Relaxed surfaces of NaSbBr6 (R-3)

Miller indices refer to the conventional cell with roughly a = 6.7 Å, c = 19.2 Å. A slab's termination, or an adsorbate's site, needn't be the most stable one. Unless it was free, the lattice is the bulk crystal's, which may come from another functional.

A (10-10) slab (36 Br, 6 Na and 6 Sb atoms), relaxed in r2SCAN+rVV10 with the first 16 atoms held:
48
Lattice="6.7282 0 0 0 18.8057 0 0 0 24.955" pbc="T T F"
Br 2.145 14.012 11.295
Br 4.62 17.331 11.316
Sb 0 0 11.506
Br 2.475 7.744 11.528
Na 0 9.403 11.506
Br 4.253 11.062 11.485
Br 2.108 1.475 11.697
Br 4.583 4.794 11.718
Br 5.509 1.475 13.237
Br 1.256 4.794 13.258
Sb 3.364 6.269 13.449
Na 3.364 15.671 13.449
Br 0.889 17.331 13.427
Br 5.839 14.012 13.47
Br 5.472 7.744 13.639
Br 1.219 11.062 13.66
Br 3.346 18.185 6.627
Br 3.746 1.855 6.861
Br 4.121 4.439 7.191
Sb 0.232 6.299 7.692
Br 2.259 7.773 7.71
Br 4.555 11.185 7.765
Br 2.583 14.293 7.762
Na 4.648 16.463 8.496
Br 5.565 7.781 9.211
Br 1.291 11.161 9.289
Sb 3.427 12.583 9.546
Br 5.78 1.4 9.568
Na 3.281 3.097 9.554
Br 0.84 4.697 9.561
Br 1.084 17.299 9.722
Br 5.559 14.017 9.805
Br 2.28 7.775 15.233
Br 4.533 11.057 15.15
Br 2.524 1.572 15.394
Na 0.083 3.171 15.401
Br 4.313 4.868 15.387
Sb 6.665 12.491 15.409
Br 2.073 13.913 15.666
Br 4.527 17.294 15.744
Na 5.444 8.611 16.458
Br 0.782 10.781 17.193
Br 5.538 13.889 17.19
Br 1.105 17.301 17.245
Sb 3.133 18.775 17.263
Br 5.971 1.829 17.764
Br 6.346 4.414 18.094
Br 0.019 6.889 18.328

A (02-21) slab (48 Br, 8 Na and 8 Sb atoms), relaxed in r2SCAN+rVV10 with the first 22 atoms held:
64
Lattice="13.1252 0 0 3.449 13.0069 0 0 0 26.3362" pbc="T T F"
Br 12.285 5.884 11.315
Br 14.009 12.388 11.315
Sb 13.125 3.48 11.729
Sb 14.85 9.984 11.729
Br 0.84 1.077 12.143
Br 2.565 7.58 12.143
Br 5.097 4.348 12.672
Br 6.822 10.851 12.672
Br 8.484 5.631 12.935
Br 10.208 12.134 12.935
Na 8.982 1.099 13.168
Na 10.706 7.602 13.168
Br 11.204 3.07 13.401
Br 12.929 9.573 13.401
Br 1.465 4.353 13.664
Br 3.19 10.856 13.664
Br 3.998 1.121 14.194
Br 5.722 7.624 14.194
Sb 6.563 5.221 14.608
Sb 8.287 11.724 14.608
Br 7.403 2.817 15.022
Br 9.127 9.32 15.022
Br 3.504 8.802 6.734
Br 10.63 0.364 6.888
Br 3.334 12.577 7.12
Br 4.155 6.629 7.284
Br 8.041 8.389 7.299
Br 5.844 11.914 7.548
Br 9.856 11.659 8.08
Sb 5.755 1.331 8.422
Br 5.27 4.064 8.549
Na 12.6 11.881 8.803
Na 1.309 0.849 9.332
Sb 7.739 9.593 9.464
Br 7.939 1.669 9.722
Br 11.749 2.603 9.737
Br 13.455 9.183 9.719
Br 1.976 3.87 10.062
Na 4.073 6.079 10.215
Br 3.686 10.489 10.161
Br 4.308 0.839 10.419
Br 6.418 7.693 10.574
Br 9.942 8.811 10.564
Br 13.27 1.008 15.762
Br 13.195 12.897 15.772
Br 2.255 7.862 15.918
Na 2.49 2.622 16.121
Br 6.326 11.219 16.175
Br 4.586 4.831 16.274
Br 7.939 6.098 16.599
Br 11.749 7.032 16.615
Br 9.682 12.525 16.617
Sb 15.398 12.115 16.872
Na 5.254 7.852 17.004
Na 10.536 9.826 17.534
Br 1.293 4.637 17.787
Sb 13.932 7.37 17.914
Br 13.281 10.048 18.256
Br 4.167 9.794 18.788
Br 11.647 0.312 19.037
Br 2.408 2.072 19.052
Br 6.677 9.131 19.217
Br 9.057 8.337 19.448
Br 6.507 12.906 19.602

A (2-1-13) slab (24 Br, 4 Na and 4 Sb atoms), relaxed in r2SCAN+rVV10 with the first 9 atoms held:
32
Lattice="7.3746 0 0 3.0692 11.2421 0 0 0 26.6442" pbc="T T F"
Sb 3.069 5.202 12.146
Br 4.223 0.641 13.338
Br 5.335 4.781 13.306
Na 6.757 2.182 13.628
Br 2.727 7.287 13.627
Br 6.481 8.32 13.629
Br 1.916 3.723 13.917
Br 3.873 10.825 13.95
Sb 6.138 10.404 15.11
Br 3.241 9.64 7.131
Br 1.562 1.757 7.316
Br 7.884 4.331 7.335
Br 6.926 6.528 7.453
Br 5.339 1.239 7.935
Sb 0.091 0.198 8.885
Na 5.971 4.297 9.497
Br 5.439 10.701 9.862
Br 4.364 6.646 10.336
Br 9.21 9.95 10.5
Br 3.502 3.196 10.566
Br 7.444 2.106 10.714
Br 8.257 5.865 10.957
Na 4.317 9.024 11.866
Br 8.438 9.882 16.215
Br 6.813 2.216 16.383
Br 6.854 5.866 16.409
Br 2.859 1.221 16.591
Na 2.023 7.203 16.653
Br 4.89 8.964 16.818
Sb 5.249 4.148 17.457
Br 3.762 6.279 18.552
Br 6.344 3.829 19.664

A (01-12) slab (18 Br, 3 Na and 3 Sb atoms), relaxed in r2SCAN+rVV10:
24
Lattice="6.7282 0 0 0 7.3746 0 0 0 29.2215" pbc="T T F"
Br 1.158 0.812 7.348
Br 4.591 0.025 8.655
Br 5.797 3.459 8.697
Sb 6.722 1.193 9.563
Na 3.369 4.937 9.773
Br 2.087 2.372 10.526
Br 0.859 6.318 10.506
Br 5.507 1.585 11.819
Br 4.64 5.209 12.399
Br 1.284 4.365 13.636
Br 2.472 0.423 13.728
Na 0 1.854 14.611
Sb 3.364 5.542 14.611
Br 4.256 3.285 15.494
Br 5.444 6.718 15.585
Br 2.088 5.874 16.823
Br 1.222 2.124 17.403
Br 4.641 1.337 18.696
Br 5.87 4.765 18.715
Na 3.359 6.146 19.449
Sb 0.006 2.516 19.658
Br 0.932 0.25 20.524
Br 2.137 3.684 20.567
Br 5.57 2.897 21.873

A (10-11) slab (36 Br, 6 Na and 6 Sb atoms), relaxed in r2SCAN+rVV10 with the first 22 atoms held:
48
Lattice="7.3746 0 0 -1.2361 11.9747 0 0 0 31.5172" pbc="T T F"
Br 1.916 5.579 12.464
Br 4.985 11.567 12.464
Na 6.757 4.097 12.976
Na 2.451 10.085 12.976
Br 4.223 2.615 13.487
Br -0.083 8.602 13.487
Br 0.804 1.999 14.542
Br 3.873 7.986 14.542
Br 6.481 5.65 15.504
Br 2.175 11.637 15.504
Sb 3.069 2.207 15.759
Sb 6.138 8.194 15.759
Br 2.727 4.751 16.013
Br 5.796 10.739 16.013
Br 5.335 2.415 16.975
Br 1.029 8.403 16.975
Br 1.916 1.799 18.03
Br 4.985 7.787 18.03
Na 6.757 0.317 18.541
Na 2.451 6.304 18.541
Br -0.083 4.822 19.053
Br 2.987 10.809 19.053
Br 4.134 5.737 7.733
Br 1.342 0.495 8.075
Br 0.709 5.69 8.848
Na 5.744 7.667 8.827
Br 4.109 11.424 8.954
Br 3.119 3.182 10.004
Sb 2.959 5.661 10.092
Br 3.033 8.264 10.107
Sb 0.099 0.039 10.237
Br -0.263 9.547 10.171
Br 6.79 2.506 10.428
Br 5.315 5.918 11.258
Br 2.267 0.406 11.613
Br 3.872 4.008 19.904
Br -0.413 10.47 20.259
Br 6.723 1.908 21.089
Sb 6.04 4.375 21.281
Br 5.165 6.842 21.346
Br 1.869 8.125 21.41
Sb 1.943 10.727 21.425
Br 3.019 1.232 21.513
Br 0.794 4.965 22.563
Na -0.842 8.722 22.69
Br 4.193 10.698 22.669
Br 4.796 3.919 23.442
Br 0.768 10.652 23.785

A (11-26) slab (30 Br, 5 Na and 5 Sb atoms), relaxed in r2SCAN+rVV10 with the first 24 atoms held:
40
Lattice="9.9826 0 0 -4.5347 10.7351 0 0 0 29.0253" pbc="T T F"
Br 5.001 4.198 11.746
Br 6.2 0.74 11.971
Br 3.308 7.516 11.996
Na 2.283 3.073 12.219
Sb 7.274 3.073 12.219
Br -3.277 9.365 12.442
Br -1.634 5.405 12.468
Br -0.435 1.948 12.693
Br 0.467 8.608 14.04
Br 3.308 1.191 14.29
Br 1.665 5.15 14.264
Na -2.252 7.483 14.513
Sb 2.74 7.483 14.513
Br 6.706 3.039 14.736
Br 3.814 9.815 14.761
Br 5.013 6.358 14.986
Br 0.467 2.282 16.333
Br -1.226 5.601 16.583
Br -2.87 9.56 16.558
Sb 2.74 1.157 16.806
Na 7.731 1.157 16.806
Br 2.171 7.449 17.029
Br 3.814 3.49 17.054
Br 5.013 0.032 17.279
Br -2.092 9.537 7.439
Br 5.022 10.599 9.421
Br 6.242 7.103 9.617
Br 7.789 3.145 9.728
Sb -2.697 9.392 9.891
Na 2.397 9.525 10.085
Br 2.912 1.02 10.222
Br -0.366 8.325 10.414
Br 5.846 6.64 18.612
Br 7.102 3.21 18.803
Na 3.082 5.44 18.941
Sb -1.806 5.573 19.134
Br 2.225 1.085 19.297
Br -0.763 7.862 19.408
Br 0.457 4.367 19.604
Br 7.572 5.428 21.587

A (11-20) slab (24 Br, 4 Na and 4 Sb atoms), relaxed in r2SCAN+rVV10 with the first 14 atoms held:
32
Lattice="7.3746 0 0 1.2361 9.9058 0 0 0 29.1284" pbc="T T F"
Br 0.342 2.248 11.663
Br 3.502 9.05 11.993
Sb 0 0 12.882
Na 0.618 4.953 12.882
Br 5.109 0.856 13.771
Br 3.152 4.014 14.138
Br 8.268 7.658 14.101
Br 1.153 0.939 14.99
Br 4.648 7.201 15.027
Br 6.571 4.097 15.357
Na 3.687 0 16.246
Sb 4.305 4.953 16.246
Br 2.04 5.809 17.135
Br 3.963 2.705 17.465
Br 3.08 4.097 7.468
Br 4.667 7.306 8.334
Br 6.555 4.19 8.581
Sb 4.331 4.97 9.5
Na 3.67 0.066 9.678
Br 2.085 5.847 10.442
Br 7.476 8.98 10.74
Br 3.983 2.73 10.776
Br 5.479 5.909 11.632
Br 7.437 8.95 17.497
Br 0.322 2.223 18.353
Br 5.44 5.878 18.389
Br 3.457 9.012 18.687
Na 0.635 4.887 19.45
Sb 8.585 9.889 19.628
Br 5.125 0.762 20.547
Br 8.249 7.552 20.794
Br 1.226 0.856 21.66

A (10-14) slab (18 Br, 3 Na and 3 Sb atoms), relaxed in r2SCAN+rVV10 with the first 8 atoms held:
24
Lattice="6.7282 0 0 0 9.9826 0 0 0 26.846" pbc="T T F"
Br 0.889 0.569 12.118
Br 5.472 5.609 12.395
Sb 3.364 4.535 13.423
Br 2.145 6.808 13.362
Na 3.364 9.526 13.423
Br 4.583 2.262 13.484
Br 1.256 3.46 14.451
Br 5.839 8.501 14.728
Br 5.784 9.389 7.457
Br 2.109 1.006 8.704
Br 5.51 2.281 9.67
Sb 0.033 9.964 9.719
Br 1.222 7.632 9.834
Na 0.004 4.905 9.955
Br 4.663 8.907 10.82
Br 2.521 3.955 11.038
Br 4.207 5.114 15.808
Br 2.065 0.163 16.026
Na 6.725 4.165 16.891
Br 5.506 1.438 17.012
Sb 6.695 9.088 17.127
Br 1.218 6.788 17.176
Br 4.62 8.063 18.142
Br 0.944 9.663 19.389

A (0001) slab (36 Br, 6 Na and 6 Sb atoms), relaxed in r2SCAN+rVV10 with the first 30 atoms held:
48
Lattice="6.7282 0 0 0 11.6536 0 0 0 33.6257" pbc="T T F"
Br 2.145 0.212 12.019
Br 5.472 1.752 12.019
Br 2.475 3.863 12.019
Br 5.509 6.039 12.019
Br 2.108 7.579 12.019
Br 5.839 9.69 12.019
Na 0 3.885 13.679
Na 3.364 9.711 13.679
Br 4.62 0.19 15.338
Br 1.219 1.73 15.338
Br 4.253 3.906 15.338
Br 1.256 6.017 15.338
Br 4.583 7.557 15.338
Br 0.889 9.733 15.338
Sb 0 0 16.813
Sb 3.364 5.827 16.813
Br 5.839 1.921 18.288
Br 2.145 4.096 18.288
Br 5.472 5.636 18.288
Br 2.475 7.748 18.288
Br 5.509 9.923 18.288
Br 2.108 11.463 18.288
Na 3.364 1.942 19.947
Na 0 7.769 19.947
Br 0.889 1.964 21.606
Br 4.62 4.075 21.606
Br 1.219 5.615 21.606
Br 4.253 7.79 21.606
Br 1.256 9.902 21.606
Br 4.583 11.442 21.606
Br 4.154 0.077 8.978
Br 1.262 2.202 8.983
Br 1.257 9.394 8.968
Br 4.564 3.73 9.069
Br 0.973 5.808 9.065
Br 4.659 7.897 9.064
Na 6.724 11.608 10.122
Sb 3.354 2.029 10.462
Sb 0.024 7.672 10.459
Sb 6.704 3.981 23.167
Sb 3.374 9.625 23.164
Na 0.004 0.046 23.504
Br 2.069 3.757 24.561
Br 5.755 5.846 24.561
Br 2.165 7.923 24.556
Br 5.466 9.452 24.643
Br 2.574 11.576 24.648
Br 5.471 2.26 24.657

A (0001) slab (48 Br, 8 Na and 8 Sb atoms), relaxed in r2SCAN+rVV10 with the first 18 atoms held:
64
Lattice="6.7282 0 0 0 11.6536 0 0 0 39.8943" pbc="T T F"
Sb 0 0 16.813
Sb 3.364 5.827 16.813
Br 5.839 1.921 18.288
Br 2.145 4.096 18.288
Br 5.472 5.636 18.288
Br 2.475 7.748 18.288
Br 5.509 9.923 18.288
Br 2.108 11.463 18.288
Na 3.364 1.942 19.947
Na 0 7.769 19.947
Br 0.889 1.964 21.606
Br 4.62 4.075 21.606
Br 1.219 5.615 21.606
Br 4.253 7.79 21.606
Br 1.256 9.902 21.606
Br 4.583 11.442 21.606
Sb 0 3.885 23.081
Sb 3.364 9.711 23.081
Br 4.187 0.158 8.955
Br 1.22 2.182 8.976
Br 4.5 3.821 9.023
Br 0.999 5.782 9.02
Br 1.224 9.39 8.985
Br 4.657 7.823 9.063
Na 6.702 11.586 10.227
Sb 3.334 2.103 10.424
Sb 0.032 7.61 10.442
Br 2.209 0.292 11.997
Br 5.425 1.842 12.002
Br 2.44 3.905 12.015
Br 5.557 5.968 12.04
Br 2.116 7.55 11.993
Br 5.848 9.559 12.039
Na 3.346 9.679 13.643
Na 0.014 3.897 13.732
Br 4.626 0.182 15.325
Br 1.226 1.727 15.338
Br 4.245 3.899 15.341
Br 1.26 6.03 15.339
Br 4.587 7.552 15.337
Br 0.895 9.733 15.341
Br 5.506 2.16 24.557
Br 2.104 3.681 24.555
Br 5.848 5.812 24.554
Br 2.138 7.984 24.556
Br 5.466 9.529 24.569
Br 2.47 11.631 24.553
Na 3.35 5.814 26.162
Na 0.018 0.033 26.251
Br 4.244 0.152 27.855
Br 1.248 2.161 27.902
Br 4.536 3.743 27.855
Br 0.924 5.806 27.879
Br 4.668 7.869 27.892
Br 1.155 9.419 27.897
Sb 3.332 2.101 29.452
Sb 0.03 7.608 29.471
Na 3.391 9.779 29.667
Br 5.435 1.889 30.831
Br 2.14 0.321 30.91
Br 2.365 3.929 30.874
Br 5.592 5.89 30.871
Br 2.145 7.53 30.918
Br 5.905 9.554 30.94
